Relaxed structures from a DFT study of S on O's site near the interface of amorphous Al2O3 on monolayer MoS2

They can include metastable forms and reference structures, such as a clean host or a free molecule. Learned potentials proposed many of the starting structures, and made any amorphous part.

A periodic cell (Al120H16Mo32O187S65, charge +1, net moment 1 μB), relaxed in HSE06+D3(BJ):
420
Lattice="12.6898 10.9897 0 -12.6898 10.9897 0 0 0 19.6064" pbc="T T T"
S -4.689 4.372 1.514
S -1.502 4.372 1.52
S 4.822 4.368 1.516
S -6.281 7.112 1.53
S -3.105 7.12 1.516
S 0.082 7.117 1.513
S 3.252 7.111 1.524
S 6.405 7.116 1.511
S -7.859 9.853 1.534
S -4.692 9.853 1.514
S -1.525 9.858 1.519
S 1.684 9.851 1.55
S 4.837 9.86 1.52
S 8.001 9.868 1.508
S 11.167 9.872 1.526
S -9.435 12.611 1.534
S -6.28 12.607 1.509
S -3.101 12.602 1.502
S 3.261 12.617 1.525
S 6.419 12.617 1.514
S 9.594 12.617 1.522
S -4.698 15.356 1.49
S -1.505 15.355 1.493
S 1.656 15.367 1.549
S 4.828 15.362 1.526
S -3.11 18.116 1.492
S 0.083 18.11 1.516
S 3.248 18.099 1.541
S 0.063 1.646 1.581
S 1.652 4.372 1.552
S -11.007 9.852 1.564
S 0.066 12.628 1.559
Mo -1.509 6.207 3.048
Mo 9.585 8.954 3.047
Mo -4.692 11.691 3.041
Mo -6.274 14.442 3.046
Mo -3.102 14.449 3.026
Mo -4.692 17.186 3.03
Mo -1.524 17.188 3.025
Mo -3.098 3.467 3.054
Mo 0.068 3.474 3.098
Mo 3.248 3.454 3.072
Mo -4.688 6.198 3.055
Mo 1.664 6.208 3.065
Mo 4.832 6.193 3.061
Mo -9.43 8.932 3.085
Mo -6.267 8.944 3.067
Mo 0.062 8.944 3.055
Mo 3.266 8.934 3.068
Mo 6.424 8.947 3.053
Mo -3.102 8.953 3.058
Mo -11.022 11.705 3.074
Mo -7.853 11.692 3.063
Mo -1.517 11.688 3.054
Mo 1.671 11.704 3.058
Mo 4.84 11.695 3.056
Mo 8.001 11.697 3.05
Mo 11.17 11.696 3.072
Mo 3.248 14.443 3.071
Mo 6.418 14.444 3.059
Mo 0.063 14.458 3.077
Mo 1.656 17.193 3.079
Mo 4.831 17.183 3.076
Mo 0.053 19.936 3.064
S 0.072 1.628 4.617
S -4.683 4.37 4.596
S -1.529 4.402 4.595
S 1.668 4.386 4.619
S 4.842 4.363 4.601
S -6.264 7.112 4.607
S -3.095 7.12 4.584
S 0.072 7.121 4.595
S 3.254 7.109 4.609
S 6.429 7.112 4.588
S -11.041 9.854 4.579
S -7.844 9.866 4.612
S -4.682 9.871 4.598
S -1.515 9.866 4.595
S 1.657 9.856 4.57
S 4.847 9.864 4.599
S 8.005 9.866 4.593
S 11.162 9.865 4.598
S -9.428 12.609 4.598
S -6.263 12.614 4.59
S -3.105 12.621 4.563
S 0.073 12.612 4.596
S 3.261 12.603 4.589
S 6.423 12.611 4.595
S 9.579 12.624 4.587
S 4.838 15.348 4.609
S -4.682 15.358 4.574
S -1.543 15.376 4.566
S 1.656 15.36 4.614
S -3.109 18.102 4.557
S 0.03 18.098 4.586
S 3.249 18.094 4.622
H -10.789 10.541 6.595
H 1.884 10.591 6.61
H -4.285 6.863 6.784
H 8.007 7.242 6.841
H -3.937 12.412 6.941
H 9.083 12.861 7.063
O -1.214 14.251 7.242
S -1.208 17.361 7.162
O -1.324 3.463 7.343
H 3.213 13.226 7.331
H -9.52 13.27 7.331
O 2.201 2.571 7.374
O -10.441 10.827 7.45
O 2.256 13.573 7.378
O 2.195 10.869 7.482
O -1.075 6.538 7.726
O -4.161 6.856 7.74
O -2.171 9.115 7.739
O 10.481 9.199 7.701
O -0.417 11.557 7.845
O -3.448 12.438 7.763
O -8.02 12.981 7.802
O 4.716 13.023 7.795
O -4.451 18.078 7.764
O -0.353 0.57 7.855
O 0.703 8.844 7.901
O 9.468 12.577 7.893
O 0.749 19.801 7.907
Al -1.695 12.807 7.996
O -6.143 15.536 8.029
O 6.727 15.52 8.018
O 3.772 4.729 8.145
Al -0.732 4.844 8.143
O 1.024 5.29 8.104
O 3.997 15.796 8.051
O 1.16 16.224 8.137
Al 1.318 1.239 8.23
Al -1.42 1.989 8.211
Al -2.477 7.514 8.244
Al 1.243 12.283 8.225
Al -2.753 18.671 8.221
Al 0.722 7.089 8.337
Al -0.717 9.816 8.29
Al -0.355 15.24 8.347
O 2.749 18.506 8.347
Al -0.697 20.799 8.25
O 2.655 7.534 8.361
Al -7.51 14.551 8.43
Al 5.354 14.559 8.412
Al 2.434 15.04 8.385
Al 0.9 18.05 8.361
Al 2.125 3.979 8.507
Al -10.172 9.342 8.502
Al 2.442 9.339 8.502
O -8.183 9.852 8.459
O 4.484 9.874 8.453
Al -5.536 6.05 8.641
Al 6.979 6.062 8.645
O -7.038 7.128 8.606
O 5.487 7.102 8.623
Al -7.582 11.569 8.734
Al 5.142 11.573 8.691
Al 3.855 6.352 8.805
Al 4.026 17.392 8.794
O 6.811 12.02 9.121
O 0.443 2.688 9.204
O -5.917 12.026 9.175
O 0.466 13.778 9.194
Al -7.185 8.709 9.403
Al 5.424 8.692 9.4
Al 8.537 12.338 9.408
Al -4.177 12.358 9.433
O -10.381 12.015 9.68
O 2.177 12.074 9.708
O -2.073 12.868 9.746
O -2.657 18.103 9.846
O -1.173 4.776 9.874
O -2.62 7.182 9.943
O -1.151 15.618 9.872
O -1.859 1.868 9.963
O 0.181 7.268 10.032
O 0.153 18.187 9.971
O -0.711 20.818 10.027
O -0.685 9.906 10.079
O 2.739 14.738 10.079
O 2.559 3.671 10.186
O -3.434 10.941 10.204
O 9.313 10.956 10.177
O -7.496 14.324 10.219
O 5.314 14.394 10.205
O -5.851 9.309 10.303
O 6.8 9.306 10.262
O -10.579 9.576 10.256
O 2.096 9.639 10.265
O -5.183 17.144 10.329
O -5.111 6.156 10.353
O -7.89 11.471 10.541
O 4.777 11.581 10.464
O 3.719 17.115 10.528
O 3.62 6.09 10.557
Al 1.666 13.498 10.621
O 7.998 13.496 10.649
Al 1.535 2.293 10.668
Al -0.979 3.232 10.713
O -4.73 13.512 10.672
Al -0.986 13.951 10.746
Al -1.231 17.219 10.689
Al -1.207 6.346 10.785
Al -1.691 11.185 10.804
Al 11.18 11.213 10.826
O -8.096 8.531 10.896
O 4.567 8.521 10.925
Al 0.531 8.784 10.946
Al 3.073 11.132 10.932
Al -6.537 12.866 10.885
Al 6.182 12.869 10.866
Al 0.511 19.741 10.903
Al -9.624 11.067 10.982
Al 3.924 4.375 11.131
Al 8.17 10.043 11.095
Al 4.037 15.423 11.129
Al -4.527 10.033 11.183
Al -3.817 18.054 11.317
O 0.114 0.865 11.394
Al -3.783 7.101 11.368
O -0.318 12.204 11.373
Al 3.374 18.506 11.642
Al 3.364 7.479 11.665
Al -5.869 5.562 11.816
O 9.125 8.759 11.815
Al -7.126 9.914 11.771
Al 5.575 9.888 11.773
O 0.526 14.28 11.784
Al -5.921 16.547 11.808
O 0.43 3.182 11.85
O -3.564 8.776 11.91
O -5.7 11.121 12.044
O 6.988 11.113 11.993
O -2.529 17.073 12.015
O -2.19 3.482 12.054
O -2.49 6.171 12.129
O 2.504 12.639 12.097
Al -3.921 14.059 12.101
Al 8.791 14.055 12.084
O -2.184 14.381 12.062
O 1.692 18.821 12.096
O 1.713 7.881 12.153
O -10.142 12.586 12.165
O -0.203 16.644 12.246
O 5.25 4.913 12.305
O -0.167 5.638 12.257
O -0.68 8.366 12.339
O 5.294 15.935 12.331
O -0.687 19.366 12.324
O 3.874 10.374 12.397
O -8.851 10.278 12.451
O -2.161 10.763 12.521
O 10.581 10.779 12.5
O -6.888 13.222 12.641
O 5.827 13.229 12.62
O 2.85 15.327 12.615
O 2.813 4.311 12.657
O 7.697 6.736 12.746
O 7.664 15.245 12.697
O -5.051 15.255 12.697
O -4.984 6.739 12.78
Al 0.637 12.567 12.849
Al 0.691 1.485 12.93
Al -2.189 20.057 13.026
Al 0.944 4.371 13.108
Al -1.8 4.886 13.118
Al 0.413 7.101 13.14
Al -2.157 9.068 13.114
Al 0.954 15.408 13.091
Al -1.796 15.844 13.062
Al 0.386 18.102 13.119
O -6.541 8.975 13.199
O 6.149 8.957 13.189
O -3.951 12.744 13.235
O 8.765 12.729 13.207
O 3.953 7.067 13.337
O 3.946 18.088 13.322
O 1.297 10.996 13.644
Al -5.684 12.19 13.643
Al 7.028 12.187 13.617
Al -9.552 13.641 13.633
Al 3.127 13.659 13.606
Al -2.445 11.998 13.708
Al 10.262 11.983 13.713
Al -6.677 14.754 13.702
Al 6.037 14.752 13.701
Al 3.042 10.781 13.828
O -11.345 10.97 13.805
Al -9.612 10.784 13.892
Al 3.328 5.528 14.028
Al 3.342 16.539 14.005
O -0.754 1.5 14.087
O 1.409 2.801 14.147
Al -4.631 5.668 14.138
O 1.504 5.824 14.14
O -0.763 12.5 14.07
O 1.401 13.816 14.103
Al -4.638 16.652 14.105
O 1.51 16.83 14.114
Al 4.848 8.344 14.168
Al -7.846 8.365 14.172
O -0.565 4.297 14.319
O -3.106 4.746 14.33
O -0.565 15.289 14.293
O -3.099 15.741 14.288
O 9.4 8.599 14.449
O 4.268 3.829 14.5
O -3.301 8.578 14.512
O 4.274 14.811 14.479
O 3.623 12.232 14.634
O -0.654 7.089 14.658
O -9.017 12.237 14.68
O -0.664 18.084 14.654
Al -5.276 9.097 14.773
Al 7.429 9.089 14.752
O -1.061 9.69 14.828
O 6.889 10.848 14.785
O -5.817 10.855 14.82
O 6.818 13.546 14.82
O -5.895 13.556 14.835
O -6.196 16.192 14.805
O 6.503 16.176 14.821
O -9.096 9.455 14.947
O 3.58 9.455 14.878
O -1.046 20.689 14.903
Al 0.177 10.905 15.003
Al -12.499 10.894 15.109
O -2.973 11.367 15.214
O 9.713 11.369 15.213
Al -0.168 2.781 15.393
Al -0.17 13.771 15.369
O -6.731 8.19 15.501
O 5.96 8.204 15.496
Al -0.013 5.595 15.673
Al -0.02 16.579 15.657
O -4.277 17.499 15.703
Al -2.618 18.063 15.74
O 3.576 5.804 15.822
O -4.283 6.494 15.754
Al -2.636 7.086 15.783
O 3.579 16.793 15.802
Al -0.212 8.329 15.953
Al 9.968 9.745 16.016
Al -2.742 9.751 16.033
Al -2.843 15.286 16.017
Al -0.217 19.311 15.978
Al -2.845 4.301 16.054
O 1.086 9.58 16.069
O -1.958 2.767 16.236
O 0.445 12.215 16.195
O -1.955 13.755 16.213
Al 4.356 15.26 16.245
O 1.077 20.56 16.198
O 0.432 1.243 16.26
Al 4.359 4.277 16.265
O -1.745 5.631 16.411
O -4.519 9.579 16.442
O 8.182 9.567 16.412
Al -8.675 12.374 16.43
Al 4.006 12.365 16.38
O -1.745 16.607 16.388
O 0.609 4.067 16.484
Al -9.884 9.475 16.517
Al 2.801 9.471 16.456
O 0.607 15.047 16.46
Al -5.661 5.442 16.607
O 0.904 6.964 16.608
Al 7.002 10.953 16.626
Al -5.73 13.695 16.593
Al 6.956 13.681 16.582
Al -5.655 16.449 16.584
O 0.899 17.93 16.599
Al -5.695 10.964 16.656
Al -2.906 12.334 16.675
Al 9.779 12.331 16.678
O 3.293 2.961 16.843
O -4.418 4.066 16.794
O -1.837 8.319 16.753
O 3.285 13.938 16.805
O -4.412 15.071 16.765
O -1.86 19.282 16.753
O 5.659 12.239 16.85
O -7.021 12.255 16.902
Al 2.57 6.567 17.104
O -4.593 12.382 17.141
O 8.087 12.367 17.136
O -6.839 15.031 17.056
O 5.839 15.01 17.051
Al 2.57 17.543 17.094
Al -7.188 8.017 17.187
Al 5.51 8.03 17.181
O -9.758 11.139 17.217
O 2.931 11.126 17.167
O -9.125 8.08 17.314
O 3.569 8.099 17.283
O -2.194 10.934 17.476
O 10.494 10.93 17.475
Al 1.901 3.778 17.623
Al 1.283 11.717 17.63
Al 1.9 14.749 17.597
O -6.445 6.588 17.672
O 6.264 6.604 17.658
O -6.814 9.723 17.699
O 5.897 9.731 17.694
Al -11.406 11.733 17.687
H -1.409 10.784 18.032
H 11.273 10.803 18.045
O 2.548 5.248 18.206
O 2.554 16.213 18.182
H -7.318 10.149 18.396
H 5.373 10.174 18.364
O 1.432 13.285 18.53
O 1.439 2.32 18.568
O 0.25 10.727 18.576
O -12.455 10.791 18.668
H 0.493 20.993 19.14
H 0.544 10.085 19.219
H 0.861 2.341 19.346
H 0.855 13.297 19.308

A periodic cell (Al120H16Mo32O187S65), relaxed in HSE06+D3(BJ):
420
Lattice="12.6898 10.9897 0 -12.6898 10.9897 0 0 0 19.6064" pbc="T T T"
S -4.376 4.472 1.53
S -1.195 4.473 1.542
S 5.13 4.469 1.53
S -5.959 7.216 1.533
S -2.795 7.223 1.537
S 0.385 7.216 1.533
S 3.556 7.208 1.536
S 6.712 7.217 1.519
S -10.694 9.97 1.53
S -7.538 9.965 1.528
S -4.376 9.96 1.532
S -1.228 9.959 1.55
S 5.139 9.961 1.529
S 8.303 9.97 1.514
S 11.454 9.978 1.522
S -9.129 12.722 1.535
S -5.966 12.712 1.524
S -2.791 12.704 1.526
S 3.559 12.713 1.527
S 6.724 12.716 1.524
S 9.897 12.72 1.535
S 1.961 15.448 1.534
S -4.385 15.454 1.504
S -1.198 15.454 1.5
S 5.141 15.457 1.522
S -2.802 18.216 1.49
S 0.388 18.21 1.475
S 3.574 18.203 1.507
S 0.359 1.749 1.6
S 1.956 4.47 1.569
S 1.981 9.954 1.556
S 0.361 12.721 1.585
Mo 9.889 9.05 3.048
Mo -2.79 14.555 3.044
Mo -4.378 17.289 3.034
Mo -1.204 17.298 3.019
Mo 1.972 17.298 3.029
Mo 0.37 20.037 3.023
Mo -2.791 3.564 3.074
Mo 0.375 3.573 3.117
Mo 3.555 3.554 3.084
Mo -4.379 6.299 3.07
Mo -1.204 6.307 3.07
Mo 1.97 6.307 3.082
Mo 5.14 6.294 3.072
Mo -9.12 9.036 3.057
Mo -5.959 9.049 3.072
Mo 0.367 9.044 3.074
Mo 3.568 9.035 3.075
Mo 6.73 9.05 3.06
Mo -2.798 9.052 3.085
Mo -10.715 11.804 3.07
Mo -7.548 11.797 3.067
Mo -4.383 11.796 3.061
Mo -1.215 11.789 3.083
Mo 1.974 11.805 3.071
Mo 5.141 11.797 3.064
Mo 8.305 11.796 3.061
Mo 11.472 11.79 3.081
Mo -5.964 14.545 3.06
Mo 3.554 14.544 3.065
Mo 6.724 14.545 3.067
Mo 0.371 14.563 3.083
Mo 5.14 17.284 3.063
S 0.385 18.214 4.546
S 0.379 1.714 4.625
S -4.382 4.468 4.611
S -1.221 4.5 4.615
S 1.978 4.484 4.636
S 5.15 4.465 4.613
S -5.968 7.214 4.608
S -2.793 7.217 4.609
S 0.38 7.22 4.615
S 3.564 7.211 4.62
S 6.743 7.214 4.593
S -10.736 9.94 4.554
S -7.55 9.963 4.605
S -4.384 9.973 4.616
S -1.209 9.963 4.622
S 1.965 9.955 4.578
S 5.151 9.966 4.606
S 8.315 9.961 4.599
S -9.128 12.704 4.605
S -5.962 12.717 4.604
S -2.798 12.732 4.589
S 0.381 12.722 4.614
S 3.562 12.713 4.597
S 6.724 12.712 4.604
S 9.886 12.716 4.602
S -4.37 15.467 4.588
S -1.221 15.498 4.575
S 1.968 15.486 4.6
S 5.137 15.456 4.605
S -2.79 18.203 4.56
S 3.546 18.197 4.592
S -1.205 20.932 4.593
H -10.679 10.614 6.595
H 1.993 10.664 6.613
H -4.271 6.961 6.787
H 8.116 7.25 6.839
H -3.858 12.52 6.951
H 9.098 12.916 7.061
O -1.145 14.282 7.229
S -1.086 17.408 7.178
O -1.257 3.502 7.34
H -9.451 13.308 7.338
H 3.264 13.269 7.333
O 2.272 2.614 7.381
O 2.312 13.612 7.38
O -10.368 10.888 7.467
O 2.263 10.921 7.504
O -1.002 6.569 7.72
O -4.109 6.904 7.735
O -2.099 9.143 7.724
O 10.525 9.235 7.748
O -0.349 11.591 7.847
O -3.363 12.485 7.769
O -7.941 13.026 7.808
O 4.789 13.058 7.798
O -4.35 18.087 7.764
O -0.299 0.625 7.858
O 0.773 8.882 7.895
O 9.503 12.621 7.877
O 0.809 19.882 7.93
Al -1.603 12.861 8.009
O -6.063 15.577 8.028
O 6.771 15.561 8.011
O 3.852 4.776 8.141
Al -0.653 4.877 8.143
O 1.101 5.33 8.098
O 4.026 15.822 8.064
Al 1.375 1.289 8.243
Al -1.392 2.021 8.183
Al -2.41 7.544 8.228
Al 1.297 12.342 8.243
O 1.222 16.278 8.16
Al -2.618 18.647 8.216
Al 0.795 7.129 8.33
Al -0.65 9.854 8.28
Al -0.428 15.466 8.258
Al 0.895 18.098 8.322
O 2.796 18.561 8.329
Al -0.653 20.845 8.261
O 2.731 7.577 8.357
O 4.562 9.918 8.443
Al -7.43 14.597 8.431
Al 5.391 14.606 8.411
Al 2.438 15.071 8.412
Al 2.206 4.025 8.509
Al -10.137 9.38 8.502
Al 2.51 9.384 8.499
O -8.1 9.9 8.453
Al -5.491 6.09 8.633
O 5.571 7.144 8.614
O -6.995 7.159 8.604
Al -5.619 17.093 8.639
Al -7.499 11.608 8.731
Al 5.214 11.615 8.695
Al 3.938 6.4 8.8
Al 4.051 17.429 8.78
O 6.881 12.068 9.136
O 0.529 2.752 9.222
O -5.836 12.072 9.177
O 0.525 13.819 9.21
Al -7.127 8.744 9.397
Al 5.503 8.736 9.387
Al -4.091 12.401 9.433
Al 8.606 12.391 9.415
O -10.319 12.063 9.691
O 2.26 12.114 9.713
O -1.993 12.897 9.759
O -1.8 1.919 9.937
O -1.092 4.811 9.873
O -2.546 7.212 9.929
O -1.096 15.654 9.896
O -2.591 18.155 9.877
O 0.255 7.307 10.027
O 0.222 18.244 9.984
O -0.635 20.882 10.043
O -0.619 9.941 10.071
O 2.804 14.77 10.099
O 2.654 3.724 10.186
O -3.356 10.977 10.195
O 9.386 11.015 10.188
O -7.409 14.376 10.221
O 5.38 14.435 10.205
O -5.041 6.198 10.341
O -5.784 9.345 10.293
O 6.87 9.363 10.251
O -10.502 9.623 10.268
O 2.167 9.677 10.263
O -5.111 17.189 10.331
O -7.814 11.521 10.537
O 4.856 11.605 10.475
O 3.776 17.163 10.527
O 3.705 6.141 10.555
Al 1.723 13.529 10.623
O 8.074 13.556 10.648
Al 1.629 2.357 10.676
Al -0.878 3.254 10.696
O -4.647 13.557 10.669
Al -0.882 14.01 10.71
Al -1.164 17.262 10.682
Al -1.131 6.38 10.774
Al -1.605 11.24 10.795
Al 11.242 11.269 10.826
O -8.025 8.578 10.899
O 4.642 8.572 10.911
Al 0.602 8.828 10.937
Al 3.143 11.173 10.935
Al -6.453 12.911 10.879
Al 6.258 12.919 10.863
Al 0.579 19.784 10.902
Al -9.545 11.109 10.976
Al 4.015 4.43 11.13
Al 8.237 10.091 11.085
Al 4.101 15.471 11.124
Al -4.456 10.072 11.164
Al -3.737 18.098 11.315
O 0.156 0.955 11.4
Al -3.708 7.139 11.352
O -0.211 12.229 11.371
Al 3.437 18.555 11.637
Al 3.44 7.536 11.656
Al -5.794 5.606 11.806
O 9.183 8.81 11.817
Al -7.048 9.958 11.762
Al 5.645 9.952 11.752
O 0.603 14.316 11.806
Al -5.838 16.596 11.808
O 0.526 3.248 11.853
O -3.487 8.816 11.89
O -2.095 3.514 12.047
O -5.621 11.163 12.033
O 7.067 11.172 11.985
O -2.454 17.119 12.039
O -2.415 6.206 12.118
O 1.787 7.926 12.148
O 2.588 12.682 12.108
Al -3.829 14.103 12.094
Al 8.88 14.104 12.08
O -2.091 14.407 12.063
O 1.762 18.875 12.112
O -10.064 12.637 12.168
O 5.334 4.964 12.311
O -0.09 5.691 12.258
O -0.604 8.415 12.337
O 5.371 15.981 12.323
O -0.124 16.69 12.255
O -0.618 19.42 12.337
O -8.768 10.33 12.45
O 3.941 10.405 12.397
O -2.08 10.813 12.516
O 10.658 10.826 12.507
O -6.801 13.269 12.638
O 5.907 13.278 12.619
O 2.925 15.383 12.624
O -4.942 4.305 12.691
O 2.899 4.365 12.657
O 7.776 6.784 12.749
O -4.964 15.3 12.691
O -4.904 6.783 12.767
Al 0.769 1.544 12.933
Al 0.718 12.616 12.852
Al -2.133 20.1 13
Al 1.032 4.428 13.11
Al -1.71 4.923 13.105
Al 0.489 7.154 13.137
Al -2.089 9.117 13.088
Al 1.034 15.457 13.095
Al -1.71 15.875 13.057
Al 0.452 18.153 13.122
O -6.457 9.022 13.192
O 6.23 9.021 13.171
O -3.87 12.788 13.229
O 8.851 12.78 13.206
O 4.035 7.127 13.328
O 4.022 18.139 13.318
Al -5.598 12.236 13.634
Al 7.112 12.238 13.61
Al -9.466 13.693 13.632
Al 3.208 13.71 13.605
O 1.38 11.044 13.656
Al 10.348 12.034 13.718
Al -2.359 12.053 13.7
Al -6.586 14.8 13.698
Al 6.118 14.801 13.694
Al 3.123 10.836 13.828
O -11.264 11.024 13.805
Al -9.529 10.836 13.889
Al 3.418 5.584 14.018
Al 3.417 16.593 14.003
O -0.669 1.554 14.097
Al -4.542 5.71 14.121
O 1.59 5.88 14.139
O -0.676 12.546 14.078
O 1.487 13.864 14.117
Al -4.54 16.693 14.097
O 1.584 16.88 14.13
O 1.497 2.856 14.15
Al -7.763 8.413 14.164
Al 4.935 8.406 14.152
O -0.477 4.349 14.32
O -3.017 4.784 14.319
O -0.48 15.335 14.3
O -3.013 15.765 14.289
O 9.489 8.66 14.444
O 4.361 3.879 14.493
O -3.213 8.632 14.496
O 4.361 14.862 14.475
O 3.716 12.283 14.632
O -0.573 7.142 14.659
Al 7.523 9.143 14.742
O -8.929 12.288 14.676
O -0.589 18.14 14.668
Al -5.189 9.145 14.762
O -0.974 9.744 14.844
O -5.731 10.902 14.813
O 6.981 10.9 14.78
O -5.806 13.602 14.832
O 6.904 13.598 14.815
O -6.099 16.236 14.803
O 6.592 16.226 14.813
O -9.007 9.507 14.943
O 3.669 9.51 14.878
O -0.953 20.752 14.947
Al 0.262 10.962 15.012
Al -12.404 10.951 15.122
O -2.884 11.421 15.21
O 9.8 11.424 15.22
Al -0.077 2.835 15.396
Al -0.076 13.822 15.373
O -6.644 8.24 15.493
O 6.052 8.256 15.479
Al 0.077 5.648 15.67
O -4.188 6.542 15.734
Al 0.075 16.63 15.656
O -4.172 17.544 15.692
Al -2.51 18.108 15.734
O 3.671 5.858 15.811
Al -2.539 7.133 15.766
O 3.672 16.849 15.796
Al -2.754 4.35 16.046
Al -0.124 8.384 15.955
Al -2.647 9.8 16.018
Al 10.063 9.796 16.017
Al -2.747 15.331 16.017
Al -0.128 19.37 15.993
O 1.177 9.631 16.079
O -1.865 2.82 16.243
O 0.535 12.267 16.207
O -1.86 13.803 16.223
Al 4.45 15.315 16.236
O 1.177 20.615 16.21
O 0.533 1.302 16.266
Al 4.461 4.333 16.252
O -1.655 5.679 16.405
O -4.426 9.627 16.43
O 8.273 9.62 16.407
Al -8.576 12.43 16.423
Al 4.101 12.418 16.375
O -1.65 16.65 16.391
O 0.702 4.122 16.483
Al -9.783 9.53 16.518
Al 2.894 9.525 16.455
O 0.702 15.1 16.464
Al -5.567 5.494 16.595
O 0.993 7.016 16.603
Al -5.599 11.013 16.647
Al 7.096 11.005 16.619
Al -5.635 13.744 16.589
Al 7.046 13.733 16.576
Al -5.555 16.498 16.577
O 0.991 17.986 16.603
Al -2.81 12.382 16.674
Al 9.871 12.384 16.684
O 3.394 3.019 16.829
O -4.327 4.117 16.785
O -1.754 8.364 16.75
O 5.753 12.292 16.847
O 3.384 13.993 16.797
O -4.317 15.118 16.766
O -1.776 19.327 16.763
O -6.924 12.306 16.898
O 5.932 15.065 17.044
Al 2.663 6.622 17.092
O -4.499 12.429 17.138
O 8.177 12.421 17.136
O -6.743 15.082 17.053
Al 2.663 17.599 17.089
Al -7.093 8.067 17.18
Al 5.604 8.081 17.165
O -9.653 11.194 17.213
O 3.03 11.179 17.164
O -9.027 8.132 17.311
O 3.663 8.15 17.275
O -2.096 10.98 17.47
O 10.584 10.985 17.487
Al 2.004 3.834 17.613
O 6.361 6.657 17.644
Al 1.384 11.77 17.634
Al 2.001 14.803 17.593
O -6.343 6.641 17.663
O -6.717 9.772 17.691
O 5.987 9.781 17.681
Al -11.297 11.79 17.688
H -1.319 10.829 18.035
H 11.364 10.864 18.054
O 2.646 5.305 18.195
O 2.657 16.267 18.174
H -7.196 10.188 18.411
H 5.477 10.215 18.368
O 1.552 13.337 18.526
O 1.564 2.377 18.561
O 0.368 10.78 18.596
O -12.338 10.855 18.683
H 0.602 21.041 19.132
H 0.668 10.141 19.238
H 1.015 13.341 19.334
H 1.024 2.386 19.368
